Relaxed crystal structures

KCu2P (R-3m), relaxed in r2SCAN:
{"group": "R-3m", "cell": {"a": 5.586, "c": 21.888}, "sites": [["K", "6c", 0, 0, 0.0992], ["Cu", "3b", 0, 0, 0.5], ["Cu", "9e", 0.5, 0, 0], ["P", "6c", 0, 0, 0.4017]]}

Cs2K3Cu7P4 (P-3m1), relaxed in r2SCAN:
{"group": "P-3m1", "cell": {"a": 5.92, "c": 13.265}, "sites": [["Cs", "2d", "2/3", "1/3", 0.0776], ["K", "2d", "2/3", "1/3", 0.3803], ["K", "1b", 0, 0, 0.5], ["Cu", "1a", 0, 0, 0], ["Cu", "6i", 0.18, 0.82, 0.2564], ["P", "2c", 0, 0, 0.1643], ["P", "2d", "1/3", "2/3", 0.3743]]}

Rb2K3Cu7P4 (P-3m1), relaxed in r2SCAN:
{"group": "P-3m1", "cell": {"a": 5.774, "c": 13.541}, "sites": [["Rb", "2d", "2/3", "1/3", 0.089], ["K", "2d", "2/3", "1/3", 0.3837], ["K", "1b", 0, 0, 0.5], ["Cu", "1a", 0, 0, 0], ["Cu", "6i", 0.178, 0.822, 0.2566], ["P", "2c", 0, 0, 0.16], ["P", "2d", "1/3", "2/3", 0.3743]]}

Na4CuP2 (R-3m), relaxed in r2SCAN:
{"group": "R-3m", "cell": {"a": 4.859, "c": 24.471}, "sites": [["Na", "6c", 0, 0, 0.2065], ["Na", "6c", 0, 0, 0.3832], ["Cu", "3a", 0, 0, 0], ["P", "6c", 0, 0, 0.0872]]}

K5Cu7P4 (P-3m1), relaxed in r2SCAN:
{"group": "P-3m1", "cell": {"a": 5.649, "c": 13.795}, "sites": [["K", "2d", "2/3", "1/3", 0.0997], ["K", "2d", "2/3", "1/3", 0.387], ["K", "1b", 0, 0, 0.5], ["Cu", "1a", 0, 0, 0], ["Cu", "6i", 0.1751, 0.8249, 0.2572], ["P", "2c", 0, 0, 0.1564], ["P", "2d", "1/3", "2/3", 0.3737]]}

Cs2K3Cu7P4 (P3m1), relaxed in r2SCAN:
{"group": "P3m1", "cell": {"a": 5.862, "c": 13.606}, "sites": [["Cs", "1c", "2/3", "1/3", 0.069], ["K", "1b", "1/3", "2/3", 0.8947], ["K", "1c", "2/3", "1/3", 0.3749], ["K", "1b", "1/3", "2/3", 0.6151], ["Cs", "1a", 0, 0, 0.4964], ["Cu", "1a", 0, 0, 0.0007], ["Cu", "3d", 0.1813, 0.8187, 0.2503], ["Cu", "3d", 0.8213, 0.1787, 0.7485], ["P", "1a", 0, 0, 0.1608], ["P", "1a", 0, 0, 0.8417], ["P", "1b", "1/3", "2/3", 0.3681], ["P", "1c", "2/3", "1/3", 0.6328]]}
